Relaxed surfaces of Al2GeS (I-42d)

Miller indices refer to the conventional cell with roughly a = 5.6 Å, c = 11.4 Å. A slab's termination, or an adsorbate's site, needn't be the most stable one. Unless it was free, the lattice is the bulk crystal's, which may come from another functional.

A (110) slab with OH added as an adsorbate (12 Al, 6 Ge, 1 H, 1 O and 6 S atoms, net moment 1 μB), relaxed in r2SCAN+rVV10 with the first 12 atoms held:
26
Lattice="6.8746 0 0 -2.397 6.4432 0 0 0 23.7355" pbc="T T F"
Ge -1.085 3.043 5.215
S 3.388 0.054 5.777
Al 3.658 2.36 6.183
Al -0.921 5.269 6.194
Al -0.163 2.51 7.453
S 6.843 0.026 7.596
Al 2.152 5.708 7.671
Ge 2.106 3.304 7.752
S 5.578 3.278 9.552
Al -1.283 5.688 9.626
Ge 3.404 0.08 9.652
Al 3.28 2.498 9.717
Al -0.078 2.454 11.49
Al 2.182 5.599 11.523
Ge 6.842 0.027 11.594
S 2.121 3.281 11.664
Ge 5.603 3.209 13.524
Al -1.226 5.628 13.531
S 1.054 6.412 13.537
Al 3.713 2.125 14.658
Al 0.319 2.268 15.069
Al 2.468 5.806 15.329
S 0.231 0.012 15.514
Ge 2.137 3.487 16.036
O 4.184 0.896 16.054
H 4.305 1.22 16.952

A (110) slab with H2O added as an adsorbate (12 Al, 6 Ge, 2 H, 1 O and 6 S atoms), relaxed in r2SCAN+rVV10 with the first 12 atoms held:
27
Lattice="6.8746 0 0 -2.397 6.4432 0 0 0 23.7355" pbc="T T F"
Ge -1.085 3.043 5.215
S 3.388 0.054 5.777
Al 3.658 2.36 6.183
Al -0.921 5.269 6.194
Al -0.163 2.51 7.453
S 6.843 0.026 7.596
Al 2.152 5.708 7.671
Ge 2.106 3.304 7.752
S 5.578 3.278 9.552
Al -1.283 5.688 9.626
Ge 3.404 0.08 9.652
Al 3.28 2.498 9.717
Al -0.167 2.495 11.531
Ge 6.832 0.081 11.574
Al 2.149 5.702 11.61
S 2.135 3.291 11.687
Ge 5.54 3.292 13.513
S 3.395 0.025 13.607
Al -1.311 5.698 13.552
Al 3.25 2.517 13.743
Al 0.234 2.361 15.076
Al 2.35 5.534 15.364
S -0.012 0.067 15.481
Ge 2.342 3.13 15.971
H 3.571 1.118 16.493
O 3.868 0.17 16.691
H 0.722 6.19 17.133

A (110) slab (12 Al, 6 Ge and 6 S atoms), relaxed in r2SCAN+rVV10 with the first 12 atoms held:
24
Lattice="6.8746 0 0 -2.397 6.4432 0 0 0 23.7355" pbc="T T F"
Ge -1.085 3.043 5.215
S 3.388 0.054 5.777
Al 3.658 2.36 6.183
Al -0.921 5.269 6.194
Al -0.163 2.51 7.453
S 6.843 0.026 7.596
Al 2.152 5.708 7.671
Ge 2.106 3.304 7.752
S 5.578 3.278 9.552
Al -1.283 5.688 9.626
Ge 3.404 0.08 9.652
Al 3.28 2.498 9.717
Al -0.158 2.498 11.52
Ge 6.842 0.081 11.583
Al 2.154 5.691 11.611
S 2.141 3.28 11.683
Ge 5.541 3.31 13.482
S 3.404 0.032 13.641
Al -1.286 5.714 13.566
Al 3.272 2.516 13.781
Al 2.516 5.275 15.042
Al 0.217 2.367 15.052
S 6.823 0.062 15.459
Ge 2.35 3.049 16.02
